Relaxed structures from a DFT study of one Cu atom on free-standing monolayer 1H-MoS2 with Re in place of one Mo

They can include metastable forms and reference structures, such as a clean host or a free molecule. Learned potentials proposed many of the starting structures, and made any amorphous part.

A slab (CuMo26ReS54), relaxed in r2SCAN+rVV10:
82
Lattice="14.2758 8.2421 0 -14.2758 8.2421 0 0 0 17" pbc="T T F"
S -3.186 1.839 6.294
S 0 1.815 6.333
S 3.184 1.839 6.294
S -7.939 4.583 6.297
S -4.764 4.582 6.297
S -1.59 4.571 6.3
S 1.588 4.571 6.3
S 4.762 4.582 6.297
S 7.936 4.583 6.297
S -12.704 7.336 6.333
S -9.524 7.333 6.3
S -6.348 7.328 6.293
S -3.175 7.323 6.293
S -0.001 7.318 6.297
S 3.172 7.323 6.293
S 6.345 7.328 6.293
S 9.521 7.332 6.3
S 12.705 7.336 6.334
S -7.927 10.076 6.297
S -4.757 10.074 6.294
S -1.588 10.068 6.297
S 1.585 10.068 6.297
S 4.754 10.074 6.294
S 7.924 10.076 6.297
S -3.166 12.822 6.3
S -0.001 12.807 6.294
S 3.163 12.822 6.3
Re 0.002 0.002 7.849
Mo -6.351 5.499 7.85
Mo 6.348 5.499 7.85
Mo -4.76 8.242 7.849
Mo -1.589 8.236 7.85
Mo 1.587 8.236 7.85
Mo 4.757 8.242 7.849
Mo -6.34 10.991 7.85
Mo 6.337 10.991 7.85
Mo -1.626 2.746 7.857
Mo 1.625 2.747 7.857
Mo -4.766 2.751 7.855
Mo 4.764 2.751 7.855
Mo -9.524 5.498 7.857
Mo -3.173 5.496 7.851
Mo -0.001 5.488 7.857
Mo 3.17 5.496 7.851
Mo 9.521 5.498 7.857
Mo -7.931 8.241 7.851
Mo 7.929 8.241 7.851
Mo -11.086 8.277 7.857
Mo 11.083 8.276 7.857
Mo -3.176 10.989 7.851
Mo -0.001 10.982 7.855
Mo 3.173 10.989 7.851
Mo -1.567 13.703 7.857
Mo 1.565 13.704 7.857
S -3.202 1.848 9.427
S 0 1.842 9.442
S 3.201 1.849 9.427
S -7.934 4.58 9.405
S -4.766 4.588 9.407
S -1.591 4.58 9.41
S 1.589 4.58 9.41
S 4.764 4.589 9.406
S 7.931 4.58 9.405
S -12.681 7.322 9.443
S -9.516 7.33 9.41
S -6.346 7.328 9.406
S -3.176 7.325 9.406
S -0.001 7.325 9.405
S 3.173 7.325 9.406
S 6.343 7.328 9.406
S 9.514 7.329 9.41
S 12.683 7.323 9.442
S -7.92 10.074 9.407
S -4.758 10.072 9.406
S -1.593 10.063 9.407
S 1.59 10.063 9.407
S 4.755 10.072 9.406
S 7.918 10.074 9.407
S -3.172 12.817 9.41
S -0.001 12.788 9.427
S 3.17 12.817 9.41
Cu 0.001 0.001 10.707

A slab (CuMo26ReS54), relaxed in r2SCAN+rVV10:
82
Lattice="14.2758 8.2421 0 -14.2758 8.2421 0 0 0 17" pbc="T T F"
S -0.008 1.801 6.388
S -7.929 4.577 6.352
S -4.761 4.583 6.353
S -1.59 4.576 6.354
S 1.578 4.563 6.357
S 4.753 4.575 6.355
S 7.928 4.583 6.366
S -12.655 7.316 6.355
S -9.504 7.325 6.356
S -6.339 7.33 6.352
S -3.171 7.33 6.357
S -0.007 7.322 6.359
S 3.161 7.318 6.354
S 6.33 7.322 6.356
S 9.491 7.32 6.353
S 12.725 7.372 6.437
S -11.095 10.068 6.358
S -7.924 10.077 6.357
S -4.75 10.082 6.366
S -1.59 10.075 6.368
S 1.576 10.072 6.363
S 4.748 10.069 6.354
S 7.916 10.067 6.356
S 11.087 10.079 6.361
S -3.171 12.834 6.39
S 0.002 12.827 6.387
S 3.175 12.82 6.362
Mo 1.591 2.737 7.916
Mo -1.616 2.762 7.92
Mo -9.507 5.491 7.911
Mo -6.345 5.498 7.907
Mo -3.171 5.497 7.91
Mo -0.007 5.487 7.912
Mo 3.164 5.486 7.91
Mo 6.331 5.492 7.914
Mo 9.495 5.517 7.93
Re -14.145 8.227 7.93
Mo -11.083 8.235 7.92
Mo -7.921 8.243 7.911
Mo -4.758 8.244 7.913
Mo -1.589 8.24 7.92
Mo 1.582 8.235 7.912
Mo 4.745 8.236 7.91
Mo 7.911 8.234 7.918
Mo 11.013 8.261 7.924
Mo -9.514 10.988 7.912
Mo -6.345 10.992 7.919
Mo -3.164 10.978 7.931
Mo -0.009 10.971 7.928
Mo 3.171 10.986 7.916
Mo 6.336 10.987 7.908
Mo 9.499 10.995 7.91
Mo -1.586 13.733 7.926
Mo 1.613 13.757 7.925
S -0.006 1.822 9.456
S -3.201 1.852 9.472
S -7.925 4.576 9.464
S -4.765 4.585 9.464
S -1.592 4.584 9.473
S 1.581 4.568 9.467
S 4.749 4.576 9.468
S 7.91 4.578 9.474
S -12.639 7.325 9.501
S -9.494 7.322 9.47
S -6.341 7.324 9.467
S -3.177 7.322 9.47
S -0.001 7.316 9.469
S 3.164 7.316 9.466
S 6.322 7.322 9.47
S 9.475 7.332 9.499
S 12.714 7.434 9.486
S -11.091 10.075 9.473
S -7.93 10.072 9.469
S -4.764 10.068 9.475
S -1.587 10.056 9.488
S 1.591 10.06 9.472
S 4.755 10.067 9.466
S 7.913 10.076 9.465
S -3.216 12.811 9.522
S 0.054 12.795 9.518
S 3.193 12.816 9.47
Cu -1.573 13.792 10.648

A slab (CuMo26ReS54), relaxed in r2SCAN+rVV10:
82
Lattice="14.2758 8.2421 0 -14.2758 8.2421 0 0 0 17" pbc="T T F"
S -3.183 1.844 6.201
S 3.181 1.843 6.201
S -7.947 4.587 6.214
S -4.766 4.583 6.206
S -1.585 4.562 6.215
S 1.583 4.562 6.215
S 4.763 4.583 6.206
S 7.945 4.587 6.214
S -9.525 7.334 6.212
S -6.345 7.331 6.206
S -3.173 7.322 6.208
S -0.001 7.316 6.211
S 3.17 7.322 6.208
S 6.343 7.331 6.206
S 9.523 7.334 6.212
S -7.92 10.079 6.208
S -4.745 10.082 6.215
S -1.581 10.07 6.217
S 1.579 10.07 6.217
S 4.742 10.081 6.215
S 7.917 10.079 6.208
S -3.152 12.834 6.237
S -0.001 12.83 6.25
S 3.15 12.834 6.237
S -0.001 1.779 6.259
S -1.556 15.571 6.26
S 1.554 15.57 6.258
Mo -11.101 8.274 7.749
Mo 11.098 8.274 7.748
Mo -1.614 2.737 7.775
Mo 1.611 2.737 7.775
Mo 4.767 2.752 7.763
Mo -9.528 5.502 7.779
Mo -6.351 5.501 7.763
Mo -3.173 5.491 7.764
Mo -0.001 5.486 7.768
Mo 3.171 5.491 7.764
Mo 6.348 5.501 7.763
Mo 9.526 5.502 7.779
Mo -7.929 8.246 7.763
Mo -4.757 8.242 7.765
Mo -1.588 8.23 7.768
Mo 1.586 8.23 7.768
Mo 4.755 8.242 7.765
Mo 7.927 8.246 7.763
Mo -6.337 10.996 7.766
Mo -3.16 10.99 7.78
Mo -0.001 10.978 7.771
Mo 3.158 10.99 7.779
Mo 6.335 10.996 7.766
Mo 9.506 10.994 7.763
Mo -1.578 13.736 7.822
Mo 1.576 13.736 7.822
Re 0.001 16.442 7.832
S -0.001 1.82 9.33
S -7.933 4.584 9.323
S -4.766 4.585 9.319
S -1.591 4.571 9.323
S 1.589 4.57 9.323
S 4.763 4.585 9.319
S 7.931 4.584 9.323
S -9.523 7.343 9.322
S -6.346 7.33 9.321
S -3.177 7.319 9.322
S -0.001 7.315 9.323
S 3.174 7.319 9.322
S 6.344 7.329 9.321
S 9.521 7.343 9.323
S -11.078 10.083 9.335
S -7.922 10.077 9.319
S -4.756 10.072 9.325
S -1.587 10.055 9.335
S 1.584 10.055 9.335
S 4.753 10.072 9.325
S 7.92 10.077 9.319
S 11.076 10.083 9.335
S -3.184 12.817 9.353
S -0.001 12.806 9.409
S 3.182 12.817 9.353
S -1.561 15.569 9.419
S 1.559 15.569 9.419
Cu 0 14.648 10.799

A slab (CuMo26ReS54), relaxed in r2SCAN+rVV10:
82
Lattice="14.2758 8.2421 0 -14.2758 8.2421 0 0 0 17" pbc="T T F"
S 3.195 1.845 6.485
S -0.008 1.893 6.487
S -7.916 4.574 6.527
S -4.743 4.559 6.548
S -1.593 4.581 6.531
S 1.595 4.606 6.499
S 4.772 4.595 6.508
S 7.952 4.592 6.538
S -9.489 7.321 6.499
S -6.326 7.32 6.518
S -3.162 7.331 6.532
S 0.002 7.343 6.527
S 3.176 7.347 6.518
S 6.36 7.335 6.53
S -7.911 10.079 6.508
S -4.744 10.084 6.531
S 1.576 10.098 6.548
S 4.768 10.081 6.532
S 3.171 12.815 6.531
S 1.636 15.532 6.486
S 9.565 7.335 6.614
S 11.109 10.021 6.61
S -1.572 10.095 6.552
S 7.956 10.077 6.552
S -3.141 12.859 6.614
S -0.043 12.853 6.61
S 12.706 7.336 6.689
Re 0.122 0.07 7.914
Mo 1.608 2.772 8.043
Mo -11.072 8.249 8.044
Mo -4.749 2.744 8.131
Mo -1.585 2.764 8.104
Mo 4.77 2.754 8.054
Mo -9.506 5.498 8.073
Mo -6.335 5.495 8.086
Mo -3.166 5.503 8.093
Mo 0.008 5.503 8.074
Mo 3.179 5.506 8.064
Mo 6.347 5.497 8.081
Mo 9.501 5.486 8.142
Mo -7.918 8.243 8.064
Mo -4.753 8.244 8.082
Mo -1.579 8.249 8.093
Mo 4.762 8.247 8.082
Mo 7.92 8.247 8.109
Mo 1.591 8.251 8.086
Mo -6.342 10.991 8.081
Mo -3.174 10.979 8.109
Mo 0.002 11 8.131
Mo 3.182 10.992 8.093
Mo 6.354 10.993 8.093
Mo 1.602 13.731 8.104
Mo 11.11 8.215 8.248
Mo -1.607 13.758 8.248
S 0.02 1.845 9.601
S 3.186 1.84 9.599
S -7.926 4.589 9.64
S -1.572 4.603 9.645
S 1.601 4.584 9.619
S 4.755 4.577 9.622
S -12.668 7.338 9.601
S -9.505 7.337 9.619
S -6.343 7.331 9.633
S -3.17 7.335 9.645
S 0.011 7.326 9.64
S 3.177 7.326 9.633
S 6.327 7.321 9.648
S -7.935 10.072 9.622
S -4.772 10.062 9.648
S 4.767 10.073 9.645
S 3.199 12.822 9.645
S -3.154 1.864 9.711
S -4.754 4.597 9.659
S 7.899 4.561 9.662
S 9.434 7.316 9.704
S -1.585 10.064 9.67
S 1.604 10.07 9.659
S 7.923 10.081 9.67
S -3.223 12.755 9.704
S 0.037 12.822 9.711
S 12.209 7.049 10.207
Cu 14.03 8.101 10.515
